Relaxed structures: P21/m HfS3(001) on P3221 SiO2(10-10)

3 cells of HfS3(001) on 2 of SiO2(10-10), with [100] along [1-210]; the film is strained by −0.1% and −4.3% in the plane and +1.1% along its normal. The learned potential PET-MAD placed the film on the substrate, for up to three pairs of terminations. DFT then relaxed up to 6 Å on each side of the interface, with the rest of the substrate held and the rest of the film rigid, and the same atoms of each slab alone.

The interface (18 Hf, 60 O, 54 S and 30 Si atoms), relaxed in r2SCAN+rVV10:
162
Lattice="4.874 0 0 0 10.7655 0 0 0 60.48" pbc="T T F"
O 4.473 4.505 6.508
O 4.473 9.888 6.508
Si 4.843 3.753 7.759
Si 4.843 9.136 7.759
O 4.135 2.419 8.301
O 4.135 7.802 8.301
O 1.075 4.196 8.855
O 1.075 9.578 8.855
O 2.128 1.178 9.445
O 2.128 6.56 9.445
Si 3.595 1.794 9.691
Si 3.595 7.177 9.691
Si 1.16 5.38 9.967
Si 1.16 10.763 9.967
O 4.555 0.599 10.198
O 4.555 5.982 10.198
O 3.562 2.972 10.793
O 3.562 8.355 10.793
O 1.696 4.76 11.35
O 1.696 10.143 11.35
Si 2.619 3.579 11.954
Si 2.619 8.961 11.954
O 1.676 2.396 12.518
O 1.676 7.778 12.518
O 3.544 4.193 13.119
O 3.544 9.575 13.119
O 4.529 1.19 13.687
O 4.529 6.573 13.687
Si 1.132 1.794 13.913
Si 1.132 7.177 13.913
Si 3.569 0 14.213
Si 3.569 5.383 14.213
O 2.092 0.604 14.439
O 2.092 5.987 14.439
O 1.107 2.984 15.007
O 1.107 8.367 15.007
O 4.112 4.779 15.605
O 4.112 10.161 15.605
Si 0.173 3.588 16.173
Si 0.173 8.971 16.173
O 4.112 2.398 16.742
O 4.112 7.781 16.742
O 1.107 4.193 17.34
O 1.107 9.575 17.34
O 2.092 1.19 17.908
O 2.092 6.573 17.908
Si 3.569 1.794 18.134
Si 3.569 7.177 18.134
Si 1.132 0 18.434
Si 1.132 5.383 18.434
O 4.529 0.604 18.66
O 4.529 5.987 18.66
O 3.544 2.984 19.228
O 3.544 8.367 19.228
O 1.675 4.779 19.826
O 1.675 10.161 19.826
Si 2.61 3.588 20.394
Si 2.61 8.971 20.394
O 1.675 2.398 20.963
O 1.675 7.781 20.963
O 3.544 4.193 21.561
O 3.544 9.575 21.561
O 4.529 1.19 22.129
O 4.529 6.573 22.129
Si 1.132 1.794 22.355
Si 1.132 7.177 22.355
Si 3.562 5.398 22.635
Si 3.576 10.735 22.682
O 2.11 0.624 22.913
O 2.082 5.98 22.869
O 1.079 3.008 23.382
O 1.15 8.409 23.454
O 4.16 4.886 24.024
O 4.028 9.983 24.053
Si 0.291 3.759 24.549
Si 0.278 8.984 24.72
O 4.199 2.712 25.313
O 1.481 4.394 25.399
O 4.797 7.634 25.528
O 0.898 9.996 25.858
O 2.012 1.463 26.256
Si 3.351 2.296 26.612
O 3.216 6.054 26.653
Si 2.067 4.973 26.782
Si 0.915 0.458 26.893
Si 4.556 6.912 26.997
O 4.404 1.229 27.321
O 2.815 3.615 27.431
O 0.786 5.719 27.452
O 4.442 7.994 28.134
S 1.818 10.666 28.818
S 4.702 3.522 30.108
S 1.748 7.157 30.106
S 0.207 10.676 30.146
S 1.901 3.521 30.281
S 4.516 7.121 30.317
Hf 0.772 5.356 31.71
Hf 0.805 1.823 31.768
Hf 0.763 8.745 31.793
S 3.223 1.682 32.644
S 3.211 5.321 32.712
S 3.199 8.938 32.658
S 0.757 3.552 33.631
S 0.773 10.703 33.591
S 0.776 7.062 33.677
Hf 3.204 3.524 34.577
Hf 3.204 7.112 34.577
Hf 3.204 10.701 34.577
S 2.162 1.704 36.124
S 4.233 1.749 36.134
S 2.162 5.292 36.124
S 4.233 5.337 36.134
S 2.162 8.88 36.124
S 4.233 8.926 36.134
S 0.664 3.543 39.209
S 3.469 3.512 39.22
S 0.664 7.131 39.209
S 3.469 7.1 39.22
S 0.664 10.72 39.209
S 3.469 10.689 39.22
Hf 4.509 1.732 40.768
Hf 4.509 5.321 40.768
Hf 4.509 8.909 40.768
S 2.074 1.73 41.732
S 2.074 5.319 41.732
S 2.074 8.907 41.732
S 4.512 3.527 42.63
S 4.512 7.115 42.63
S 4.512 10.704 42.63
Hf 2.077 3.524 43.596
Hf 2.077 7.112 43.596
Hf 2.077 10.701 43.596
S 1.034 1.704 45.144
S 1.034 5.292 45.144
S 1.034 8.88 45.144
S 3.106 1.749 45.153
S 3.106 5.337 45.153
S 3.106 8.926 45.153
S 2.341 3.512 48.239
S 4.41 3.543 48.229
S 2.341 7.1 48.239
S 4.41 7.131 48.229
S 2.341 10.689 48.239
S 4.41 10.72 48.229
Hf 3.381 1.732 49.787
Hf 3.381 5.321 49.787
Hf 3.381 8.909 49.787
S 0.945 1.734 50.746
S 0.945 5.322 50.746
S 0.945 8.911 50.746
S 3.382 3.528 51.639
S 3.382 7.116 51.639
S 3.382 10.705 51.639
Hf 0.945 3.526 52.602
Hf 0.945 7.115 52.602
Hf 0.945 10.703 52.602
S 4.773 1.72 54.144
S 4.773 5.309 54.144
S 4.773 8.897 54.144
S 1.972 1.746 54.16
S 1.972 5.334 54.16
S 1.972 8.923 54.16

The strained slab of P21/m HfS3(001) alone (18 Hf and 54 S atoms), relaxed in r2SCAN+rVV10:
72
Lattice="4.874 0 0 0 10.7655 0 0 0 38.4" pbc="T T F"
S 1.851 0.107 7.199
S 4.642 0.117 7.204
S 1.843 3.696 7.19
S 4.634 3.705 7.213
S 1.85 7.285 7.198
S 4.641 7.293 7.205
Hf 0.811 1.906 8.754
Hf 0.811 5.495 8.754
Hf 0.811 9.083 8.754
S 3.249 1.906 9.729
S 3.249 5.495 9.729
S 3.249 9.083 9.729
S 0.81 0.112 10.625
S 0.811 3.7 10.625
S 0.81 7.289 10.625
Hf 3.248 0.113 11.598
Hf 3.248 3.701 11.598
Hf 3.248 7.29 11.598
S 2.205 1.881 13.146
S 2.205 5.47 13.146
S 2.205 9.058 13.146
S 4.277 1.926 13.155
S 4.277 5.515 13.155
S 4.277 9.104 13.155
S 0.707 0.132 16.231
S 3.512 0.101 16.241
S 0.707 3.72 16.231
S 3.512 3.689 16.241
S 0.707 7.309 16.231
S 3.512 7.278 16.241
Hf 4.552 1.91 17.789
Hf 4.552 5.498 17.789
Hf 4.552 9.087 17.789
S 2.117 1.908 18.754
S 2.117 5.496 18.754
S 2.117 9.085 18.754
S 4.556 0.116 19.651
S 4.556 3.704 19.651
S 4.556 7.293 19.651
Hf 2.12 0.113 20.618
Hf 2.12 3.701 20.618
Hf 2.12 7.29 20.618
S 1.078 1.881 22.165
S 3.15 1.926 22.175
S 1.078 5.47 22.165
S 3.15 5.515 22.175
S 1.078 9.058 22.165
S 3.15 9.104 22.175
S 2.385 0.101 25.261
S 4.454 0.132 25.25
S 2.385 3.689 25.261
S 4.454 3.72 25.25
S 2.385 7.278 25.261
S 4.454 7.309 25.25
Hf 3.425 1.91 26.809
Hf 3.425 5.498 26.809
Hf 3.425 9.087 26.809
S 0.989 1.912 27.768
S 0.989 5.5 27.768
S 0.989 9.089 27.768
S 3.426 0.117 28.66
S 3.426 3.706 28.66
S 3.426 7.294 28.66
Hf 0.989 0.115 29.624
Hf 0.989 3.704 29.624
Hf 0.989 7.292 29.624
S 2.015 1.923 31.182
S 4.817 1.898 31.165
S 2.015 5.512 31.182
S 4.817 5.486 31.165
S 2.015 9.1 31.182
S 4.817 9.075 31.165

The interface (18 Hf, 60 O, 54 S and 30 Si atoms), relaxed in r2SCAN+rVV10:
162
Lattice="4.874 0 0 0 10.7655 0 0 0 60.48" pbc="T T F"
O 0.984 3.945 7.229
O 0.984 9.328 7.229
O 2.753 0.761 7.467
O 2.753 6.143 7.467
Si 1.468 5.165 8.018
Si 1.468 10.547 8.018
Si 3.839 1.584 8.236
Si 3.839 6.967 8.236
O 0.406 1.032 8.325
O 0.406 6.415 8.325
O 3.558 2.802 9.18
O 3.558 8.185 9.18
O 1.97 4.863 9.583
O 1.97 10.246 9.583
Si 2.636 3.586 10.278
Si 2.636 8.969 10.278
O 1.626 2.47 10.853
O 1.626 7.852 10.853
O 3.572 4.16 11.464
O 3.572 9.543 11.464
O 4.532 1.18 11.987
O 4.532 6.563 11.987
Si 1.129 1.802 12.232
Si 1.129 7.185 12.232
Si 3.569 0 12.533
Si 3.569 5.383 12.533
O 2.092 0.604 12.759
O 2.092 5.987 12.759
O 1.107 2.984 13.327
O 1.107 8.367 13.327
O 4.112 4.779 13.925
O 4.112 10.161 13.925
Si 0.173 3.588 14.494
Si 0.173 8.971 14.494
O 4.112 2.398 15.062
O 4.112 7.781 15.062
O 1.107 4.193 15.66
O 1.107 9.575 15.66
O 2.092 1.19 16.228
O 2.092 6.573 16.228
Si 3.569 1.794 16.454
Si 3.569 7.177 16.454
Si 1.132 0 16.754
Si 1.132 5.383 16.754
O 4.529 0.604 16.98
O 4.529 5.987 16.98
O 3.544 2.984 17.548
O 3.544 8.367 17.548
O 1.675 4.779 18.146
O 1.675 10.161 18.146
Si 2.61 3.588 18.715
Si 2.61 8.971 18.715
O 1.675 2.398 19.283
O 1.675 7.781 19.283
O 3.544 4.193 19.881
O 3.544 9.575 19.881
O 4.529 1.19 20.449
O 4.529 6.573 20.449
Si 1.132 1.794 20.675
Si 1.132 7.177 20.675
Si 3.569 0 20.975
Si 3.569 5.383 20.975
O 2.092 0.604 21.201
O 2.092 5.987 21.201
O 1.107 2.984 21.769
O 1.107 8.367 21.769
O 4.109 4.763 22.363
O 4.136 10.191 22.369
Si 0.151 3.558 22.934
Si 0.168 8.978 22.931
O 4.057 7.798 23.415
O 4.083 2.374 23.514
O 1.087 4.114 24.119
O 1.049 9.546 24.165
O 1.96 6.554 24.368
O 2.092 1.132 24.679
Si 3.443 7.097 24.72
Si 3.551 1.779 24.916
Si 1.031 5.436 25.075
O 4.358 5.859 25.176
Si 1.104 10.764 25.253
O 4.509 0.607 25.462
O 3.292 8.218 25.893
O 3.431 2.992 26.004
O 1.673 4.909 26.464
O 1.637 10.079 26.641
Si 1.952 8.494 26.733
Si 2.119 3.417 26.842
O 0.867 7.436 26.922
O 1.163 2.356 27.381
S 2.827 4.3 29.118
S 2.805 8.11 29.105
S 4.648 0.841 29.245
S 4.87 4.497 29.439
S 2.577 0.827 29.485
S 4.848 8.096 29.507
Hf 3.715 6.259 30.844
Hf 3.75 2.615 30.87
Hf 3.713 9.868 30.917
S 1.286 6.249 31.824
S 1.304 2.658 31.857
S 1.284 9.834 31.876
S 3.721 4.467 32.722
S 3.738 0.875 32.782
S 3.714 8.012 32.753
Hf 1.29 0.863 33.727
Hf 1.29 4.452 33.727
Hf 1.29 8.04 33.727
S 2.32 2.638 35.284
S 0.248 2.683 35.274
S 2.32 6.226 35.284
S 0.248 6.272 35.274
S 2.32 9.815 35.284
S 0.248 9.86 35.274
S 3.624 0.844 38.359
S 1.555 0.875 38.37
S 3.624 4.433 38.359
S 1.555 4.463 38.37
S 3.624 8.021 38.359
S 1.555 8.052 38.37
Hf 2.595 2.654 39.918
Hf 2.595 6.243 39.918
Hf 2.595 9.831 39.918
S 0.16 2.656 40.882
S 0.16 6.245 40.882
S 0.16 9.834 40.882
S 2.599 0.86 41.78
S 2.599 4.448 41.78
S 2.599 8.037 41.78
Hf 0.163 0.863 42.746
Hf 0.163 4.452 42.746
Hf 0.163 8.04 42.746
S 1.192 2.638 44.303
S 3.995 2.683 44.294
S 1.192 6.226 44.303
S 3.995 6.272 44.294
S 1.192 9.815 44.303
S 3.995 9.86 44.294
S 2.497 0.844 47.379
S 0.428 0.875 47.389
S 2.497 4.433 47.379
S 0.428 4.463 47.389
S 2.497 8.021 47.379
S 0.428 8.052 47.389
Hf 1.468 2.654 48.937
Hf 1.468 6.243 48.937
Hf 1.468 9.831 48.937
S 3.906 2.653 49.896
S 3.906 6.241 49.896
S 3.906 9.83 49.896
S 1.468 0.859 50.789
S 1.468 4.447 50.789
S 1.468 8.036 50.789
Hf 3.906 0.86 51.752
Hf 3.906 4.449 51.752
Hf 3.906 8.037 51.752
S 0.058 2.641 53.31
S 2.86 2.667 53.294
S 0.058 6.229 53.31
S 2.86 6.255 53.294
S 0.058 9.818 53.31
S 2.86 9.844 53.294
